Relaxed surfaces of FeGa3Mn4 (P4/mmm)

Miller indices refer to the conventional cell with roughly a = 5.5 Å, c = 3.7 Å. A slab's termination, or an adsorbate's site, needn't be the most stable one. Unless it was free, the lattice is the bulk crystal's, which may come from another functional.

A (201) slab (4 Fe, 12 Ga and 16 Mn atoms, net moment 58.8 μB), relaxed in RPBE:
32
Lattice="5.5568 0 0 0 8.981 0 0 0 20.8607" pbc="T T F"
Ga 2.778 2.771 6.897
Ga 2.778 7.29 6.9
Mn 1.393 5.032 7.143
Mn 4.164 5.032 7.143
Ga 0 7.253 7.1
Mn 1.389 0.558 7.165
Mn 4.167 0.558 7.165
Fe 0 2.83 7.24
Mn 1.379 3.307 9.283
Mn 4.178 3.307 9.283
Fe 0 5.548 9.325
Ga 2.778 5.572 9.316
Ga 0 1.055 9.382
Ga 2.778 1.077 9.372
Mn 1.369 7.793 9.368
Mn 4.188 7.793 9.368
Ga 0 3.821 11.479
Ga 2.778 3.8 11.488
Mn 1.369 6.064 11.493
Mn 4.188 6.064 11.493
Fe 0 8.309 11.536
Ga 2.778 8.285 11.545
Mn 1.379 1.569 11.578
Mn 4.178 1.569 11.578
Fe 0 2.046 13.621
Mn 1.389 4.318 13.695
Mn 4.167 4.318 13.695
Mn 1.393 8.825 13.717
Mn 4.164 8.825 13.717
Ga 0 6.605 13.76
Ga 2.778 2.105 13.964
Ga 2.778 6.567 13.961

A (201) slab with H added as an adsorbate (8 Fe, 24 Ga, 1 H and 32 Mn atoms, net moment 117.1 μB), relaxed in RPBE with the first 32 atoms held:
65
Lattice="5.5568 8.981 0 -5.5568 8.981 0 0 0 20.8607" pbc="T T F"
Ga -2.778 11.752 5.647
Ga 2.778 11.752 5.647
Ga -2.778 7.29 5.65
Ga 2.778 7.29 5.65
Mn -1.393 5.032 5.893
Mn 1.393 5.032 5.893
Ga 0 7.253 5.85
Mn -4.167 9.539 5.915
Mn -1.389 9.539 5.915
Mn 1.389 9.539 5.915
Mn 4.167 9.539 5.915
Mn -1.393 14.013 5.893
Mn 1.393 14.013 5.893
Ga 0 16.234 5.85
Fe 0 2.83 5.99
Fe 0 11.811 5.99
Mn -1.379 3.307 8.033
Mn 1.379 3.307 8.033
Mn -1.379 12.288 8.033
Mn 1.379 12.288 8.033
Ga 0 1.055 8.132
Fe 0 5.548 8.075
Ga -2.778 5.572 8.066
Ga 2.778 5.572 8.066
Mn -4.188 7.793 8.118
Mn -1.369 7.793 8.118
Mn 1.369 7.793 8.118
Mn 4.188 7.793 8.118
Ga 0 10.036 8.132
Ga -2.778 10.058 8.122
Ga 2.778 10.058 8.122
Fe 0 14.529 8.075
Ga 0 3.825 10.231
Mn -1.365 6.068 10.238
Mn 1.365 6.068 10.238
Ga -2.775 12.786 10.245
Ga 0 12.806 10.214
Ga 2.775 12.786 10.245
Mn -1.373 15.043 10.24
Mn 1.373 15.043 10.24
Ga -2.78 8.285 10.296
Fe 0 8.313 10.29
Ga 2.78 8.285 10.296
Mn -1.377 10.55 10.329
Mn 1.377 10.55 10.329
Mn -4.181 10.553 10.32
Mn 4.181 10.553 10.32
Fe 0 17.292 10.284
Fe 0 2.055 12.369
Mn -1.392 4.327 12.444
Mn 1.392 4.327 12.444
Fe 0 11.073 12.386
Mn -1.362 13.314 12.438
Mn 1.362 13.314 12.438
Ga 0 6.606 12.512
Mn -4.161 8.839 12.464
Mn -1.391 8.83 12.473
Mn 1.391 8.83 12.473
Mn 4.161 8.839 12.464
Ga 0 15.602 12.482
Ga -2.786 6.567 12.7
Ga 2.786 6.567 12.7
Ga -2.778 11.102 12.693
Ga 2.778 11.102 12.694
H 0 12.543 13.394

A (201) slab with H added as an adsorbate (8 Fe, 24 Ga, 1 H and 32 Mn atoms, net moment 118.1 μB), relaxed in RPBE with the first 32 atoms held:
65
Lattice="5.5568 8.981 0 -5.5568 8.981 0 0 0 20.8607" pbc="T T F"
Ga -2.778 11.752 5.647
Ga 2.778 11.752 5.647
Ga -2.778 7.29 5.65
Ga 2.778 7.29 5.65
Mn -1.393 5.032 5.893
Mn 1.393 5.032 5.893
Ga 0 7.253 5.85
Mn -4.167 9.539 5.915
Mn -1.389 9.539 5.915
Mn 1.389 9.539 5.915
Mn 4.167 9.539 5.915
Mn -1.393 14.013 5.893
Mn 1.393 14.013 5.893
Ga 0 16.234 5.85
Fe 0 2.83 5.99
Fe 0 11.811 5.99
Mn -1.379 3.307 8.033
Mn 1.379 3.307 8.033
Mn -1.379 12.288 8.033
Mn 1.379 12.288 8.033
Ga 0 1.055 8.132
Fe 0 5.548 8.075
Ga -2.778 5.572 8.066
Ga 2.778 5.572 8.066
Mn -4.188 7.793 8.118
Mn -1.369 7.793 8.118
Mn 1.369 7.793 8.118
Mn 4.188 7.793 8.118
Ga 0 10.036 8.132
Ga -2.778 10.058 8.122
Ga 2.778 10.058 8.122
Fe 0 14.529 8.075
Ga 0 3.821 10.228
Mn -1.368 6.064 10.243
Mn 1.368 6.064 10.243
Ga -2.779 12.781 10.237
Ga 0 12.792 10.246
Ga 2.779 12.781 10.237
Mn -1.368 15.043 10.236
Mn 1.368 15.043 10.236
Ga -2.772 8.285 10.313
Fe 0 8.305 10.287
Ga 2.772 8.285 10.313
Mn -1.384 10.545 10.324
Mn 1.384 10.544 10.324
Mn -4.182 10.55 10.325
Mn 4.182 10.55 10.325
Fe 0 17.287 10.283
Fe 0 2.048 12.383
Mn -1.391 4.311 12.443
Mn 1.391 4.311 12.443
Fe 0 10.999 12.401
Ga 0 6.59 12.51
Mn -4.163 8.832 12.471
Mn -1.381 8.814 12.506
Mn 1.381 8.814 12.506
Mn 4.163 8.832 12.471
Mn -1.391 13.3 12.45
Mn 1.391 13.3 12.45
Ga 0 15.588 12.508
Ga -2.776 6.576 12.716
Ga 2.776 6.576 12.716
Ga -2.773 11.079 12.714
Ga 2.773 11.08 12.714
H 0 9.571 13.457

A (201) slab with N added as an adsorbate (8 Fe, 24 Ga, 32 Mn and 1 N atoms, net moment 114.9 μB), relaxed in RPBE with the first 32 atoms held:
65
Lattice="5.5568 8.981 0 -5.5568 8.981 0 0 0 20.8607" pbc="T T F"
Ga -2.778 11.752 5.647
Ga 2.778 11.752 5.647
Ga -2.778 7.29 5.65
Ga 2.778 7.29 5.65
Mn -1.393 5.032 5.893
Mn 1.393 5.032 5.893
Ga 0 7.253 5.85
Mn -4.167 9.539 5.915
Mn -1.389 9.539 5.915
Mn 1.389 9.539 5.915
Mn 4.167 9.539 5.915
Mn -1.393 14.013 5.893
Mn 1.393 14.013 5.893
Ga 0 16.234 5.85
Fe 0 2.83 5.99
Fe 0 11.811 5.99
Mn -1.379 3.307 8.033
Mn 1.379 3.307 8.033
Mn -1.379 12.288 8.033
Mn 1.379 12.288 8.033
Ga 0 1.055 8.132
Fe 0 5.548 8.075
Ga -2.778 5.572 8.066
Ga 2.778 5.572 8.066
Mn -4.188 7.793 8.118
Mn -1.369 7.793 8.118
Mn 1.369 7.793 8.118
Mn 4.188 7.793 8.118
Ga 0 10.036 8.132
Ga -2.778 10.058 8.122
Ga 2.778 10.058 8.122
Fe 0 14.529 8.075
Ga 0 3.833 10.236
Mn -1.369 6.074 10.237
Mn 1.369 6.074 10.237
Ga -2.78 12.785 10.233
Ga 0 12.801 10.221
Ga 2.78 12.785 10.233
Mn -1.378 15.038 10.219
Mn 1.378 15.038 10.219
Ga -2.801 8.291 10.318
Fe 0 8.316 10.29
Ga 2.801 8.291 10.317
Mn -1.374 10.549 10.306
Mn 1.374 10.549 10.306
Fe 0 17.267 10.274
Mn -4.187 10.558 10.351
Mn 4.187 10.558 10.351
Fe 0 2.134 12.383
Fe 0 11.021 12.351
Mn -1.387 13.305 12.423
Mn 1.387 13.305 12.423
Ga 0 15.543 12.449
Mn -1.382 4.334 12.455
Mn 1.383 4.334 12.455
Ga 0 6.628 12.508
Mn -4.228 8.845 12.514
Mn -1.41 8.835 12.472
Mn 1.41 8.835 12.472
Mn 4.228 8.845 12.514
Ga -2.804 6.589 12.718
Ga 2.804 6.589 12.718
Ga -2.737 11.109 12.657
Ga 2.737 11.109 12.657
N 0 0.683 13.428

A (201) slab with N added as an adsorbate (8 Fe, 24 Ga, 32 Mn and 1 N atoms, net moment 114.4 μB), relaxed in RPBE with the first 32 atoms held:
65
Lattice="5.5568 8.981 0 -5.5568 8.981 0 0 0 20.8607" pbc="T T F"
Ga -2.778 11.752 5.647
Ga 2.778 11.752 5.647
Ga -2.778 7.29 5.65
Ga 2.778 7.29 5.65
Mn -1.393 5.032 5.893
Mn 1.393 5.032 5.893
Ga 0 7.253 5.85
Mn -4.167 9.539 5.915
Mn -1.389 9.539 5.915
Mn 1.389 9.539 5.915
Mn 4.167 9.539 5.915
Mn -1.393 14.013 5.893
Mn 1.393 14.013 5.893
Ga 0 16.234 5.85
Fe 0 2.83 5.99
Fe 0 11.811 5.99
Mn -1.379 3.307 8.033
Mn 1.379 3.307 8.033
Mn -1.379 12.288 8.033
Mn 1.379 12.288 8.033
Ga 0 1.055 8.132
Fe 0 5.548 8.075
Ga -2.778 5.572 8.066
Ga 2.778 5.572 8.066
Mn -4.188 7.793 8.118
Mn -1.369 7.793 8.118
Mn 1.369 7.793 8.118
Mn 4.188 7.793 8.118
Ga 0 10.036 8.132
Ga -2.778 10.058 8.122
Ga 2.778 10.058 8.122
Fe 0 14.529 8.075
Ga 0 3.84 10.244
Mn -1.369 6.082 10.239
Mn 1.369 6.082 10.239
Ga 0 12.822 10.197
Mn -1.383 15.04 10.247
Mn 1.383 15.04 10.247
Ga -2.78 8.292 10.299
Fe 0 8.33 10.308
Ga 2.78 8.292 10.299
Mn -4.191 10.558 10.298
Mn -1.381 10.561 10.337
Mn 1.381 10.561 10.337
Mn 4.191 10.558 10.298
Ga -2.78 12.791 10.252
Ga 2.78 12.791 10.252
Fe 0 17.293 10.272
Fe 0 2.061 12.37
Mn -4.176 8.842 12.446
Mn 4.176 8.842 12.446
Fe 0 10.976 12.36
Ga 0 15.622 12.441
Mn -1.419 4.351 12.453
Mn 1.419 4.351 12.453
Ga 0 6.6 12.503
Mn -1.4 8.822 12.5
Mn 1.4 8.822 12.5
Mn -1.346 13.308 12.455
Mn 1.346 13.308 12.455
Ga -2.809 6.565 12.743
Ga 2.809 6.565 12.743
Ga -2.826 11.084 12.653
Ga 2.826 11.084 12.653
N -0.001 12.493 13.325

A (201) slab (8 Fe, 24 Ga and 32 Mn atoms, net moment 117.9 μB), relaxed in RPBE with the first 32 atoms held:
64
Lattice="5.5568 8.981 0 -5.5568 8.981 0 0 0 20.8607" pbc="T T F"
Ga -2.778 11.752 5.647
Ga 2.778 11.752 5.647
Ga -2.778 7.29 5.65
Ga 2.778 7.29 5.65
Mn -1.393 5.032 5.893
Mn 1.393 5.032 5.893
Ga 0 7.253 5.85
Mn -4.167 9.539 5.915
Mn -1.389 9.539 5.915
Mn 1.389 9.539 5.915
Mn 4.167 9.539 5.915
Mn -1.393 14.013 5.893
Mn 1.393 14.013 5.893
Ga 0 16.234 5.85
Fe 0 2.83 5.99
Fe 0 11.811 5.99
Mn -1.379 3.307 8.033
Mn 1.379 3.307 8.033
Mn -1.379 12.288 8.033
Mn 1.379 12.288 8.033
Ga 0 1.055 8.132
Fe 0 5.548 8.075
Ga -2.778 5.572 8.066
Ga 2.778 5.572 8.066
Mn -4.188 7.793 8.118
Mn -1.369 7.793 8.118
Mn 1.369 7.793 8.118
Mn 4.188 7.793 8.118
Ga 0 10.036 8.132
Ga -2.778 10.058 8.122
Ga 2.778 10.058 8.122
Fe 0 14.529 8.075
Ga 0 3.818 10.232
Mn -1.366 6.061 10.24
Mn 1.366 6.061 10.24
Ga -2.778 12.781 10.24
Ga 0 12.799 10.233
Ga 2.778 12.781 10.24
Mn -1.367 15.043 10.239
Mn 1.367 15.043 10.239
Ga -2.779 8.283 10.298
Fe 0 8.309 10.285
Ga 2.779 8.283 10.297
Mn -4.177 10.55 10.325
Mn -1.379 10.549 10.325
Mn 1.379 10.549 10.325
Mn 4.177 10.55 10.325
Fe 0 17.289 10.286
Fe 0 2.045 12.365
Fe 0 11.025 12.365
Mn -1.389 13.301 12.45
Mn 1.389 13.301 12.45
Mn -1.39 4.321 12.45
Mn 1.39 4.322 12.45
Ga 0 6.608 12.508
Mn -4.162 8.828 12.474
Mn -1.392 8.828 12.471
Mn 1.392 8.828 12.471
Mn 4.162 8.828 12.474
Ga 0 15.586 12.508
Ga -2.779 6.57 12.71
Ga 2.779 6.57 12.709
Ga -2.777 11.089 12.706
Ga 2.777 11.089 12.706
